Relaxed structures from a DFT study of these cases:
- Fe on Ga's site with added H near the interface of amorphous SiO2 on amorphous InGaZnO4 (model 2)
- Fe on Ga's site near the interface of amorphous SiO2 on amorphous InGaZnO4 (model 2)

They can include metastable forms and reference structures, such as a clean host or a free molecule. Learned potentials proposed many of the starting structures, and made any amorphous part.

A periodic cell (FeGa19HIn20O150Si35Zn20, net moment 4 μB), relaxed in r2SCAN:
246
Lattice="11 0 0 0 11 0 0 0 26.7144" pbc="T T T"
In 8.406 5.777 0.11
In 10.994 9.013 0.075
Zn 9.034 1.135 0.236
O 6.993 1.438 0.15
O 3.518 9.032 0.155
O 7.247 3.94 0.547
Zn 10.73 3.497 0.614
O 6.71 6.899 0.759
O 6.796 9.474 0.923
Zn 5.909 0.174 1.004
O 9.747 10.522 1.005
Ga 2.547 10.5 1.109
Zn 2.664 7.539 1.246
O 9.724 7.781 1.296
Zn 2.363 2.525 1.729
O 3.958 6.218 1.707
O 4.237 0.019 1.802
O 9.543 2.386 1.789
O 1.445 9.154 1.822
O 1.027 4.047 2.014
O 9.082 5.3 2.105
O 1.636 0.825 2.164
In 8.482 9.199 2.282
Zn 10.569 0.699 2.449
Zn 10.699 6.548 2.378
In 7.888 3.401 2.588
In 5.719 6.632 2.61
O 1.488 6.813 2.95
O 3.538 3.297 2.977
In 2.83 5.214 3.195
O 6.602 1.952 3.358
O 7.465 7.601 3.477
Ga 4.565 10.225 3.465
O 6.743 5.03 3.65
Ga 1.642 8.565 3.647
O 8.932 10.78 3.554
O 3.545 8.714 3.724
In 0.045 3.578 3.78
Ga 8.49 5.942 3.847
O 6.361 10.141 3.785
Zn 4.819 2.354 4.026
O 0.15 1.606 4.234
Zn 1.92 0.809 4.282
Ga 7.356 0.628 4.449
O 9.133 4.029 4.401
O 4.427 6.213 4.448
O 10.065 6.71 4.425
O 3.869 0.585 4.5
O 0.93 9.983 4.629
Zn 10.093 0.061 5.148
O 1.529 4.612 5.061
Zn 6.873 8.632 5.14
Ga 5.73 5.093 5.342
Ga 3.714 7.662 5.487
O 4.561 3.598 5.612
O 1.797 7.746 5.568
O 8.639 1.301 5.66
O 5.026 8.943 6.005
Ga 2.745 3.57 6.103
In 0.244 6.304 6.126
O 8.293 9.517 6.124
O 6.188 0.928 6.226
O 2.325 1.76 6.239
O 6.633 6.676 6.163
In 9.04 3.201 6.418
O 7.05 4.179 6.404
In 4.328 0.023 6.512
Ga 1.093 9.456 6.476
O 10.976 10.936 6.929
O 9.577 5.266 7.071
O 3.948 6.616 7.091
Zn 7.867 0.347 7.3
Zn 6.134 2.654 7.277
Ga 7.782 5.737 7.306
O 2.695 9.877 7.28
Ga 0.881 1.448 7.41
O 10.877 2.982 7.435
Zn 5.553 7.676 7.539
O 10.868 8.293 7.45
Ga 9.043 8.785 7.596
O 2.701 4.056 7.866
O 8.012 2.23 8.14
O 1.046 6.098 8.216
Ga 2.912 5.872 8.384
O 8.21 7.316 8.357
O 4.456 0.673 8.568
Zn 0.116 4.426 8.719
Zn 3.332 2.482 8.848
O 8.382 10.079 8.796
O 5.357 3.216 8.96
O 5.439 8.811 9.011
O 1.669 1.39 9.072
O 7.374 5.005 9.081
H 5.662 6.319 9.075
Ga 0.673 7.832 9.24
In 3.549 9.758 9.187
O 2.603 7.757 9.584
Fe 5.66 4.909 9.738
Ga 8.607 2.754 9.789
Ga 8.775 6.163 9.835
O 3.849 5.47 9.99
O 0.494 9.591 10.019
Zn 9.827 10.611 10.022
O 9.975 1.546 10.126
O 9.574 4.395 10.165
O 10.342 7.108 10.266
In 7.024 8.985 10.309
In 5.339 1.453 10.393
Ga 0.721 2.014 10.497
O 3.638 2.547 10.829
O 1.104 3.846 10.761
O 7.365 2.188 11.079
O 7.866 7.132 11.145
O 3.454 10.593 11.06
Ga 3.599 7.12 11.181
O 6.078 10.679 11.277
Ga 2.869 4.029 11.517
O 8.715 9.769 11.53
O 5.909 4.812 11.634
In 1.535 10.136 11.74
O 5.253 7.884 11.817
Zn 10.663 4.701 11.908
O 0.862 1.114 12.076
In 9.646 7.977 12.25
O 2.913 5.761 12.31
O 2.671 8.322 12.346
In 7.604 0.427 12.447
Zn 6.907 3.457 12.595
In 6.662 6.444 12.745
In 4.375 9.695 12.747
O 10.758 6.33 12.867
Zn 1.432 7.083 13.24
O 2.67 3.433 13.307
O 0.277 9.111 13.312
O 6.174 1.915 13.457
O 8.079 4.759 13.497
O 10.374 3.506 13.585
O 8.97 0.761 13.846
In 1.028 2.156 13.822
O 8.136 7.611 13.809
O 2.416 10.569 13.803
O 5.629 10.539 14.142
In 3.426 5.075 14.272
O 5.261 6.235 14.39
Si 9.19 4.133 14.539
Si 1.124 9.907 14.489
Si 5.615 1.056 14.723
O 0.157 0.112 15.017
Si 9.517 0.019 15.138
O 2.153 6.511 15.121
O 4.149 1.562 15.21
Si 8.152 8.14 15.339
O 8.955 9.526 15.313
O 8.332 3.063 15.412
O 4.017 8.262 15.592
O 1.662 2.577 15.675
O 9.851 5.064 15.72
Si 5.288 7.257 15.683
O 1.437 8.947 15.746
O 6.585 8.178 15.777
O 6.59 1.22 16.022
Si 3.171 2.445 16.122
Si 2.518 7.797 16.057
O 3.901 4.005 16.158
O 9.165 0.806 16.497
Si 7.988 1.904 16.475
O 8.851 7.269 16.49
O 5.09 6.255 16.944
Si 9.399 5.87 17.056
Si 4.657 4.78 17.428
O 3.146 1.95 17.644
O 2.564 7.561 17.64
O 5.923 3.934 17.876
O 8.246 5.102 17.897
O 7.976 2.463 17.991
O 10.561 6.202 18.137
O 0.744 0.787 18.407
Si 7.41 3.871 18.517
O 3.63 4.858 18.646
Si 2.015 1.777 18.778
Si 2.58 7.936 19.212
O 1.396 3.192 19.252
O 9.876 9.777 19.262
O 2.997 9.469 19.486
Si 10.855 0.061 19.568
Si 10.854 6.558 19.7
O 1.129 7.541 19.78
O 2.899 1.098 19.957
O 3.647 7.053 20.026
O 7.381 3.9 20.129
Si 3.792 5.459 20.153
O 9.916 1.14 20.354
O 9.684 7.427 20.432
O 0.119 5.152 20.485
Si 2.564 10.63 20.539
Si 9.292 8.992 20.606
O 0.965 10.536 20.641
Si 1.251 3.995 20.652
O 5.25 5.233 20.737
O 2.646 4.743 21.028
O 7.7 9.053 20.969
Si 6.493 4.449 21.375
Si 9.393 0.592 21.798
O 0.979 2.871 21.784
O 9.825 9.98 21.838
O 7.771 0.54 21.903
O 3.2 10.525 21.991
O 5.879 3.232 22.244
Si 7.242 10.013 22.229
O 7.33 5.469 22.275
O 5.65 9.874 22.322
O 10.041 1.516 22.948
Si 4.409 10.613 23.035
Si 0.465 2.264 23.184
O 4.902 1.098 23.421
O 9.615 4.981 23.413
O 8.808 7.4 23.379
Si 8.255 5.874 23.536
Si 5.325 2.633 23.621
O 7.845 9.731 23.718
O 1.389 1.213 24.027
O 3.967 3.367 24.184
O 0.477 3.477 24.235
O 0.937 6.003 24.289
Si 8.867 8.662 24.395
O 3.888 9.903 24.378
Si 10.775 4.889 24.509
O 6.48 2.836 24.754
O 3.216 7.34 24.809
O 7.559 5.633 24.945
O 10.308 9.161 24.85
Si 2.056 6.367 25.4
Si 3.999 8.65 25.381
O 5.582 8.315 25.466
Si 1.216 1.255 25.656
Si 3.471 3.516 25.716
O 8.156 8.184 25.803
O 2.758 4.951 25.918
O 10.234 4.899 26.059
O 10.794 1.817 26.197
O 2.391 2.352 26.25
O 1.543 10.797 26.265
Si 6.38 2.903 26.376
O 1.303 7.137 26.606
Si 6.736 8.245 26.564
O 4.771 3.168 26.669

A periodic cell (FeGa19HIn20O150Si35Zn20, charge -2, net moment 4 μB), relaxed in r2SCAN:
246
Lattice="11 0 0 0 11 0 0 0 26.7144" pbc="T T T"
In 8.419 5.852 0.143
In 0.018 9.012 0.06
O 3.492 9.041 0.139
Zn 9.022 1.105 0.221
O 7.007 1.467 0.162
O 7.217 3.997 0.55
Zn 10.7 3.495 0.616
O 6.717 7.005 0.758
O 6.843 9.594 0.961
O 9.777 10.504 0.99
Ga 2.572 10.513 1.108
O 9.724 7.73 1.231
Zn 2.672 7.549 1.265
Zn 6.09 0.376 1.45
O 9.509 2.365 1.745
O 3.971 6.216 1.687
Zn 2.339 2.53 1.757
O 1.444 9.165 1.81
O 4.257 10.997 1.828
O 1.009 4.036 2.005
O 9.079 5.285 2.099
O 1.642 0.822 2.15
In 8.512 9.153 2.287
Zn 10.573 0.704 2.426
Zn 10.7 6.516 2.372
In 7.874 3.383 2.571
In 5.727 6.63 2.606
O 3.578 3.302 2.934
O 1.496 6.81 2.909
O 6.561 1.802 3.186
In 2.851 5.215 3.192
O 7.482 7.571 3.479
Ga 4.528 10.181 3.483
O 8.915 10.765 3.526
O 6.73 4.991 3.626
Ga 1.612 8.556 3.646
O 3.515 8.678 3.716
In 0.058 3.608 3.815
O 6.334 10.1 3.783
Ga 8.493 5.913 3.862
Zn 4.798 2.304 4.016
O 0.132 1.611 4.18
Zn 1.91 0.813 4.304
Ga 7.344 0.576 4.449
O 9.106 4.015 4.379
O 4.433 6.201 4.443
O 10.087 6.687 4.391
O 3.865 0.553 4.534
O 0.904 9.997 4.61
O 1.559 4.636 5.047
Zn 10.089 0.075 5.115
Zn 6.856 8.559 5.18
Ga 5.742 5.082 5.335
Ga 3.688 7.641 5.49
O 1.763 7.76 5.534
O 8.639 1.33 5.604
O 4.574 3.569 5.58
O 5.021 8.882 6.008
Ga 2.761 3.575 6.085
In 0.242 6.311 6.138
O 8.307 9.499 6.077
O 6.213 0.9 6.178
O 2.253 1.795 6.168
O 6.641 6.654 6.152
In 9.031 3.231 6.417
O 7.035 4.166 6.412
Ga 1.077 9.476 6.463
In 4.4 10.92 6.521
O 10.958 10.964 6.913
O 9.553 5.311 7.047
O 3.842 6.604 7.07
Zn 7.922 0.364 7.269
Zn 6.138 2.62 7.261
O 2.679 9.878 7.26
Ga 0.861 1.488 7.383
O 10.868 3.032 7.443
Ga 7.741 5.726 7.369
O 10.877 8.306 7.45
Ga 9.044 8.762 7.556
Zn 5.478 7.538 7.668
O 2.717 4.024 7.856
O 8.025 2.22 8.104
O 1.058 6.116 8.255
Ga 2.914 5.814 8.41
O 8.191 7.344 8.4
O 4.429 0.687 8.532
O 8.442 10.101 8.737
Zn 3.344 2.454 8.838
Zn 0.135 4.451 8.767
H 5.675 6.248 8.842
O 5.452 8.966 8.927
O 1.644 1.409 9.044
O 5.394 3.15 8.953
O 7.537 4.903 9.116
Ga 0.698 7.868 9.248
In 3.515 9.797 9.184
O 2.62 7.822 9.633
Ga 8.573 2.884 9.736
Fe 5.69 4.801 9.806
Ga 8.818 6.151 9.859
Zn 9.922 10.653 9.914
O 0.589 9.645 10.006
O 9.923 1.603 10.076
O 3.743 5.45 10.067
In 7.096 8.975 10.169
O 9.661 4.421 10.259
O 10.346 7.18 10.269
In 5.314 1.416 10.409
Ga 0.673 2.077 10.438
O 1.132 3.881 10.747
O 3.649 2.575 10.816
O 7.39 2.238 11.071
O 3.505 10.697 11.062
O 7.88 7.139 11.159
Ga 3.55 7.157 11.191
O 6.171 10.649 11.269
Ga 2.91 4.133 11.427
O 8.809 9.792 11.431
O 5.897 4.796 11.741
O 5.251 7.836 11.743
In 1.576 10.22 11.778
O 0.768 1.148 11.992
Zn 10.716 4.685 11.995
In 9.645 7.998 12.244
In 7.795 0.491 12.286
O 2.812 5.877 12.349
O 2.729 8.476 12.431
In 4.571 9.695 12.578
Zn 6.9 3.432 12.668
In 6.64 6.457 12.735
O 10.765 6.363 12.89
O 2.76 3.499 13.229
Zn 1.418 7.199 13.255
O 0.258 9.153 13.328
O 6.204 1.798 13.383
O 10.443 3.376 13.585
O 8.1 4.586 13.699
In 1.251 2.087 13.75
O 8.119 7.555 13.827
O 2.096 10.947 13.899
O 8.462 0.126 14.12
O 5.356 10.507 14.245
In 3.394 5.148 14.251
O 5.229 6.317 14.405
Si 0.951 10.026 14.548
Si 9.287 3.924 14.615
Si 5.541 1.043 14.664
O 4.11 1.712 15.089
O 2.131 6.585 15.133
O 10.871 0.054 15.18
Si 8.119 7.906 15.407
Si 9.303 10.667 15.369
O 8.585 2.752 15.52
O 1.685 2.744 15.624
O 3.994 8.346 15.634
Si 5.256 7.345 15.689
O 1.445 9.05 15.737
O 9.184 9.079 15.659
O 9.989 4.861 15.787
O 6.569 8.249 15.77
O 6.428 1.289 16.013
Si 2.492 7.878 16.048
Si 3.186 2.555 16.078
O 3.951 4.09 16.166
Si 7.89 1.711 16.542
O 8.465 6.766 16.486
O 8.819 0.407 16.715
O 5.057 6.368 16.974
Si 9.457 5.656 17.09
Si 4.741 4.856 17.409
O 3.153 1.981 17.578
O 2.504 7.609 17.633
O 6.1 4.117 17.765
O 7.804 2.267 18.063
O 8.619 4.751 18.131
O 10.579 6.34 18.06
O 0.752 0.825 18.365
Si 7.455 3.743 18.57
Si 2.033 1.812 18.718
O 3.767 4.81 18.678
O 1.416 3.222 19.212
Si 2.578 7.964 19.198
O 9.907 9.802 19.236
Si 10.868 0.099 19.53
O 3.012 9.491 19.486
Si 10.856 6.605 19.648
O 1.14 7.572 19.806
O 2.925 1.131 19.891
O 3.665 7.067 19.971
O 7.273 3.803 20.168
Si 3.821 5.48 20.156
O 9.921 1.177 20.309
O 0.107 5.175 20.398
O 9.684 7.46 20.398
Si 2.584 10.68 20.507
Si 1.245 4.029 20.608
Si 9.303 9.027 20.576
O 0.985 10.601 20.611
O 5.241 5.294 20.841
O 7.712 9.094 20.942
O 2.629 4.791 20.992
Si 6.462 4.429 21.422
Si 9.398 0.632 21.756
O 0.973 2.914 21.752
O 9.841 10.024 21.798
O 7.775 0.58 21.851
O 3.232 10.608 21.953
Si 7.255 10.054 22.205
O 5.822 3.217 22.27
O 7.358 5.416 22.299
O 5.664 9.899 22.31
O 10.042 1.559 22.903
Si 4.413 10.62 23.034
Si 0.47 2.297 23.162
O 9.657 5.064 23.408
O 8.744 7.449 23.354
O 4.919 1.081 23.484
Si 8.268 5.902 23.549
Si 5.311 2.628 23.666
O 7.885 9.805 23.682
O 1.381 1.234 24
O 3.947 3.358 24.201
O 0.475 3.504 24.211
O 0.988 6.011 24.285
O 3.831 9.859 24.315
Si 8.864 8.704 24.383
Si 10.801 4.925 24.518
O 6.481 2.869 24.767
O 3.288 7.31 24.828
O 10.332 9.141 24.815
O 7.594 5.672 24.965
Si 2.097 6.369 25.411
Si 4.009 8.666 25.385
O 5.605 8.437 25.479
Si 1.208 1.26 25.641
Si 3.465 3.507 25.742
O 8.146 8.289 25.794
O 2.766 4.947 25.938
O 10.247 4.922 26.055
O 10.779 1.817 26.158
O 2.374 2.353 26.238
O 1.554 10.807 26.246
Si 6.386 2.918 26.397
O 1.329 7.154 26.589
Si 6.746 8.379 26.599
O 4.768 3.157 26.675

A periodic cell (FeGa19HIn20O150Si35Zn20, charge -1, net moment 3 μB), relaxed in r2SCAN:
246
Lattice="11 0 0 0 11 0 0 0 26.7144" pbc="T T T"
O 6.992 1.432 0.147
In 8.405 5.784 0.129
In 10.995 9 0.084
Zn 9.03 1.113 0.236
O 3.506 9.027 0.15
O 7.237 3.941 0.549
Zn 10.711 3.484 0.624
O 6.707 6.916 0.765
O 6.804 9.492 0.935
O 9.748 10.502 1.006
Zn 5.944 0.212 1.116
Ga 2.548 10.492 1.118
Zn 2.665 7.529 1.256
O 9.715 7.755 1.286
Zn 2.349 2.513 1.746
O 3.964 6.207 1.704
O 9.519 2.364 1.772
O 1.439 9.144 1.823
O 4.236 10.998 1.823
O 1.014 4.026 2.017
O 9.077 5.28 2.105
O 1.635 0.812 2.166
In 8.479 9.171 2.298
Zn 10.694 6.529 2.387
Zn 10.562 0.687 2.452
In 7.875 3.377 2.593
In 5.718 6.619 2.622
O 3.558 3.293 2.95
O 1.492 6.799 2.929
In 2.837 5.203 3.202
O 6.582 1.898 3.319
O 7.467 7.574 3.49
Ga 4.556 10.196 3.486
O 8.922 10.763 3.548
O 6.736 5.006 3.646
Ga 1.635 8.544 3.657
O 3.535 8.689 3.722
In 0.048 3.575 3.801
O 6.355 10.11 3.787
Ga 8.491 5.911 3.86
Zn 4.804 2.327 4.031
O 0.134 1.591 4.21
Zn 1.91 0.797 4.313
O 9.12 4.005 4.387
O 4.424 6.197 4.449
O 10.076 6.682 4.407
O 3.869 0.559 4.526
Ga 7.343 0.603 4.462
O 0.918 9.971 4.626
O 1.53 4.611 5.049
Zn 10.082 0.04 5.145
Zn 6.865 8.586 5.177
Ga 5.724 5.072 5.351
Ga 3.704 7.637 5.506
O 8.644 1.298 5.646
O 4.54 3.585 5.593
O 1.783 7.731 5.554
O 5.026 8.899 6.004
Ga 2.732 3.562 6.102
In 0.229 6.303 6.15
O 8.312 9.489 6.108
O 6.21 0.896 6.208
O 2.271 1.767 6.198
O 6.615 6.642 6.176
In 9.037 3.197 6.425
O 7.038 4.141 6.391
Ga 1.084 9.451 6.479
In 4.376 10.952 6.523
O 10.967 10.935 6.924
O 9.552 5.269 7.017
O 3.91 6.593 7.094
Zn 7.899 0.338 7.305
Zn 6.145 2.619 7.289
Ga 7.759 5.701 7.334
O 2.692 9.856 7.266
Ga 0.862 1.454 7.406
O 10.875 3 7.439
O 10.868 8.285 7.448
Zn 5.524 7.592 7.625
Ga 9.034 8.761 7.601
O 2.671 4.033 7.865
O 8.029 2.209 8.134
O 1.047 6.097 8.232
Ga 2.914 5.836 8.411
O 8.207 7.294 8.358
O 4.435 0.679 8.536
Zn 3.335 2.463 8.838
Zn 0.188 4.397 8.775
O 8.396 10.072 8.785
O 5.359 3.188 8.942
O 5.466 8.936 8.935
O 1.649 1.386 9.062
O 7.431 4.928 9.087
H 5.719 6.421 9.14
In 3.539 9.773 9.186
Ga 0.677 7.835 9.251
O 2.61 7.775 9.596
Fe 5.647 4.934 9.651
Ga 8.591 2.82 9.777
Ga 8.772 6.147 9.841
O 3.785 5.431 10.035
O 0.501 9.605 10.009
Zn 9.832 10.633 10.003
O 9.956 1.576 10.13
O 9.623 4.411 10.183
O 10.331 7.13 10.268
In 6.991 8.983 10.315
In 5.347 1.482 10.372
Ga 0.716 2.033 10.491
O 1.136 3.86 10.747
O 3.617 2.52 10.815
O 3.448 10.621 11.048
O 7.362 2.243 11.077
O 7.859 7.127 11.146
Ga 3.588 7.131 11.189
O 6.088 10.715 11.282
Ga 2.961 4.093 11.451
O 8.71 9.78 11.512
In 1.535 10.151 11.74
O 5.692 4.829 11.798
O 5.254 7.922 11.769
Zn 10.701 4.723 11.916
O 0.844 1.125 12.064
In 9.629 7.989 12.249
O 2.832 5.822 12.32
In 7.658 0.49 12.391
O 2.687 8.367 12.367
Zn 6.803 3.494 12.599
In 6.636 6.436 12.729
In 4.391 9.733 12.717
O 10.747 6.357 12.881
Zn 1.43 7.106 13.248
O 2.75 3.462 13.259
O 0.273 9.139 13.311
O 6.21 1.883 13.46
O 8.084 4.742 13.497
O 10.404 3.508 13.578
In 1.108 2.193 13.774
O 8.102 7.624 13.809
O 2.398 10.628 13.805
O 8.964 0.741 13.862
In 3.495 5.114 14.21
O 5.58 10.522 14.183
O 5.27 6.315 14.421
Si 9.202 4.117 14.522
Si 1.121 9.935 14.488
Si 5.62 1.046 14.722
O 0.157 0.121 15.051
O 2.198 6.525 15.117
Si 9.524 0.011 15.15
O 4.168 1.603 15.2
Si 8.153 8.142 15.341
O 8.992 9.505 15.328
O 8.357 3.047 15.416
O 1.683 2.624 15.644
O 9.866 5.043 15.718
Si 5.299 7.312 15.723
O 4.027 8.311 15.664
O 1.445 8.957 15.734
O 6.602 8.223 15.829
O 6.585 1.218 16.031
Si 3.189 2.492 16.1
O 3.923 4.045 16.148
Si 2.523 7.81 16.058
O 9.151 0.782 16.516
Si 7.989 1.894 16.474
O 8.848 7.245 16.477
Si 9.412 5.855 17.043
O 5.112 6.29 16.977
Si 4.67 4.808 17.422
O 3.145 1.985 17.623
O 2.529 7.555 17.645
O 5.931 3.954 17.877
O 8.274 5.09 17.911
O 7.968 2.457 17.993
O 10.572 6.206 18.129
O 0.75 0.797 18.392
Si 7.417 3.869 18.515
O 3.64 4.863 18.644
Si 2.021 1.791 18.755
O 1.394 3.195 19.249
Si 2.572 7.935 19.21
O 9.888 9.781 19.253
O 2.993 9.469 19.481
Si 10.86 0.072 19.552
Si 10.854 6.557 19.692
O 1.128 7.541 19.801
O 2.912 1.103 19.927
O 3.647 7.058 20.024
O 7.377 3.899 20.131
Si 3.794 5.464 20.148
O 9.915 1.145 20.339
O 9.681 7.429 20.42
O 0.114 5.151 20.482
Si 2.57 10.642 20.522
Si 1.251 3.998 20.648
Si 9.298 8.996 20.593
O 0.971 10.56 20.633
O 5.246 5.237 20.749
O 2.644 4.749 21.021
O 7.705 9.059 20.959
Si 6.49 4.445 21.377
Si 9.396 0.596 21.784
O 0.984 2.873 21.782
O 9.831 9.985 21.825
O 7.774 0.543 21.89
O 3.213 10.544 21.973
O 5.874 3.224 22.242
Si 7.249 10.016 22.222
O 7.326 5.458 22.287
O 5.657 9.872 22.319
O 10.042 1.519 22.935
Si 4.413 10.609 23.03
Si 0.468 2.263 23.181
O 4.911 1.089 23.428
O 9.616 4.988 23.418
O 8.795 7.402 23.378
Si 8.253 5.874 23.546
Si 5.327 2.628 23.624
O 7.858 9.741 23.708
O 1.385 1.208 24.023
O 3.965 3.358 24.183
O 0.473 3.475 24.231
O 0.942 5.996 24.29
Si 8.866 8.664 24.398
O 3.875 9.887 24.359
Si 10.775 4.887 24.516
O 6.483 2.837 24.753
O 3.226 7.33 24.81
O 10.313 9.146 24.85
O 7.564 5.638 24.957
Si 2.062 6.36 25.402
Si 3.996 8.648 25.382
O 5.582 8.333 25.472
Si 1.213 1.247 25.656
Si 3.469 3.505 25.718
O 8.147 8.203 25.803
O 2.762 4.943 25.915
O 10.232 4.893 26.062
O 10.789 1.807 26.188
O 2.385 2.345 26.243
O 1.545 10.791 26.265
Si 6.381 2.897 26.378
O 1.308 7.131 26.603
Si 6.733 8.266 26.576
O 4.769 3.154 26.663

A periodic cell (FeGa19HIn20O150Si35Zn20, charge +2), relaxed in r2SCAN:
246
Lattice="11 0 0 0 11 0 0 0 26.7144" pbc="T T T"
In 8.265 5.669 0.021
O 1.308 6.962 0.098
O 3.588 9.14 0.149
In 10.982 9.126 0.112
Zn 8.962 1.163 0.235
O 6.955 1.375 0.195
Zn 10.675 3.445 0.588
O 7.222 3.876 0.57
O 6.645 6.853 0.725
O 6.806 9.44 0.897
Zn 5.855 0.085 1.006
O 9.722 10.595 1.022
Ga 2.549 10.572 1.123
Zn 2.79 7.69 1.226
O 9.885 7.89 1.417
Zn 2.318 2.624 1.709
Zn 0.014 6.32 1.661
O 9.511 2.412 1.81
O 3.906 6.292 1.768
O 1.528 9.154 1.824
O 4.206 0.075 1.865
O 0.942 4.177 1.955
O 9.117 5.389 2.042
O 1.579 0.897 2.129
In 8.522 9.265 2.254
Zn 10.504 0.767 2.494
In 5.712 6.705 2.615
In 7.922 3.482 2.662
O 3.373 3.367 3.088
O 1.216 6.758 3.177
In 2.793 5.345 3.285
O 6.582 2.079 3.419
O 7.475 7.733 3.365
Ga 4.52 10.266 3.539
O 6.809 5.15 3.639
Ga 1.584 8.534 3.647
O 8.919 10.853 3.576
Ga 8.554 6.143 3.674
O 3.505 8.735 3.748
In 0.121 3.605 3.793
O 6.331 10.241 3.78
Zn 4.771 2.429 3.99
Zn 1.893 0.747 4.163
O 0.208 1.644 4.313
O 9.236 4.097 4.405
O 3.795 0.659 4.518
Ga 7.336 0.719 4.451
O 4.432 6.278 4.458
O 0.898 9.965 4.627
Zn 6.879 8.777 5.108
Zn 10.055 0.111 5.199
O 1.565 4.63 5.153
O 9.458 6.776 5.172
Ga 5.8 5.243 5.351
Ga 3.753 7.748 5.531
O 4.677 3.682 5.638
O 1.825 7.772 5.645
O 8.613 1.394 5.669
O 6.649 6.909 5.973
O 4.99 9.095 6.021
O 6.135 1.004 6.237
Ga 2.849 3.63 6.164
In 0.361 6.309 6.211
O 8.28 9.658 6.177
O 2.523 1.817 6.523
In 9.112 3.255 6.461
O 7.208 4.489 6.459
Ga 1.107 9.475 6.495
In 4.253 0.146 6.567
Ga 8.276 6.156 6.595
O 0.004 10.966 6.933
Zn 6.163 2.809 7.078
O 4.066 6.669 7.094
O 9.785 5.209 7.248
Zn 7.802 0.402 7.316
O 2.661 9.96 7.362
Ga 0.94 1.426 7.489
Zn 5.696 7.723 7.515
O 10.887 8.329 7.489
O 10.883 2.907 7.573
Ga 9.085 8.876 7.609
O 2.744 4.139 7.918
O 7.926 2.314 8.093
O 8.224 7.281 8.142
O 1.158 6.147 8.291
H 6.776 4.97 8.41
Ga 3.049 5.941 8.414
O 4.426 0.691 8.713
O 5.221 3.436 8.654
Zn 0.109 4.483 8.733
Zn 3.303 2.446 8.773
O 8.373 10.077 8.854
O 5.449 8.753 9.053
O 1.616 1.406 9.228
In 3.595 9.717 9.228
O 6.843 5.288 9.326
Ga 0.656 7.821 9.272
O 2.622 7.805 9.638
Ga 8.597 6.158 9.68
Ga 8.365 2.807 9.793
O 4.103 5.633 9.947
O 9.35 4.419 10.123
O 0.423 9.579 10.095
Fe 5.387 4.262 10.152
O 10.24 7.067 10.173
Zn 9.737 10.611 10.165
O 9.677 1.579 10.333
In 7.021 8.986 10.326
Ga 0.466 2.007 10.514
In 5.064 1.229 10.683
O 6.73 2.759 10.74
O 3.941 3.028 10.704
O 0.944 3.826 10.751
O 7.819 7.127 11.091
Ga 3.665 7.093 11.177
O 3.573 10.614 11.196
O 6.274 10.716 11.275
Ga 2.643 4.014 11.552
O 8.71 9.684 11.635
In 1.548 10.139 11.738
Zn 10.428 4.686 11.858
O 5.643 4.787 11.922
O 5.237 7.917 11.94
O 0.868 1.117 12.067
In 9.654 7.894 12.184
O 2.845 5.734 12.252
O 2.626 8.278 12.328
Zn 6.822 3.419 12.688
In 6.668 6.433 12.725
O 10.733 6.275 12.83
In 7.504 10.982 12.847
In 4.231 9.515 13.023
Zn 1.415 6.992 13.219
O 2.627 3.357 13.278
O 0.25 9.095 13.28
O 6.142 1.814 13.419
O 8.069 4.726 13.437
O 10.329 3.49 13.565
In 0.935 2.139 13.84
O 8.13 7.595 13.791
O 2.405 10.5 13.839
O 9.005 0.785 13.864
In 3.51 5.007 14.185
O 5.683 10.499 14.171
O 5.29 6.182 14.391
Si 9.156 4.122 14.527
Si 1.082 9.83 14.486
Si 5.594 1.048 14.758
O 0.158 0.05 15.053
O 2.199 6.423 15.06
Si 9.523 0.022 15.174
O 4.116 1.513 15.2
Si 8.139 8.121 15.325
O 8.837 9.569 15.261
O 8.277 3.053 15.378
O 4.006 8.231 15.478
O 1.63 2.537 15.663
O 9.804 5.057 15.7
Si 5.279 7.212 15.669
O 1.397 8.83 15.703
O 6.574 8.133 15.774
O 6.585 1.217 16.026
Si 2.517 7.715 16.004
Si 3.136 2.419 16.119
O 3.883 3.966 16.12
O 9.168 0.824 16.514
Si 7.984 1.917 16.484
O 8.9 7.3 16.464
O 5.026 6.239 16.93
Si 9.378 5.875 17.046
Si 4.62 4.749 17.408
O 3.121 1.935 17.637
O 2.604 7.52 17.583
O 5.904 3.916 17.827
O 8.185 5.141 17.858
O 7.985 2.495 17.98
O 10.54 6.165 18.129
O 0.723 0.776 18.407
Si 7.383 3.893 18.495
O 3.609 4.814 18.636
Si 1.995 1.76 18.784
Si 2.591 7.909 19.16
O 1.383 3.173 19.263
O 9.855 9.771 19.273
O 2.995 9.448 19.418
Si 10.848 0.043 19.578
Si 10.854 6.54 19.687
O 1.138 7.512 19.713
O 2.892 1.072 19.945
O 3.656 7.031 19.981
O 7.354 3.892 20.101
Si 3.779 5.439 20.138
O 9.927 1.125 20.383
O 9.707 7.417 20.436
O 0.108 5.141 20.483
Si 2.568 10.59 20.498
Si 9.303 8.976 20.624
O 0.972 10.491 20.622
Si 1.24 3.988 20.656
O 5.228 5.205 20.735
O 2.631 4.743 21.024
O 7.717 9.016 21.009
Si 6.491 4.447 21.359
Si 9.4 0.573 21.824
O 0.972 2.881 21.807
O 7.78 0.506 21.948
O 9.841 9.964 21.86
O 3.228 10.465 21.938
O 7.368 5.491 22.194
O 5.917 3.249 22.282
Si 7.263 9.975 22.267
O 5.674 9.822 22.358
O 10.037 1.513 22.973
Si 4.414 10.583 22.998
Si 0.456 2.268 23.197
O 4.897 1.076 23.37
O 9.613 4.953 23.425
O 8.85 7.367 23.397
Si 8.252 5.855 23.488
Si 5.334 2.599 23.62
O 7.862 9.688 23.763
O 1.38 1.209 24.04
O 3.969 3.316 24.201
O 0.477 3.474 24.271
O 3.858 9.884 24.341
O 0.917 6.009 24.4
Si 8.89 8.617 24.421
Si 10.759 4.88 24.531
O 6.46 2.763 24.792
O 7.476 5.581 24.854
O 10.323 9.133 24.89
O 3.155 7.351 24.959
O 5.586 8.309 25.437
Si 4.009 8.673 25.374
Si 2.051 6.301 25.512
Si 1.18 1.245 25.658
Si 3.471 3.456 25.725
O 8.18 8.088 25.828
O 2.784 4.896 25.957
O 10.184 4.901 26.084
O 10.752 1.796 26.194
O 2.359 2.325 26.277
O 1.506 10.785 26.285
Si 6.347 2.829 26.408
Si 6.734 8.21 26.543
O 4.742 3.098 26.711
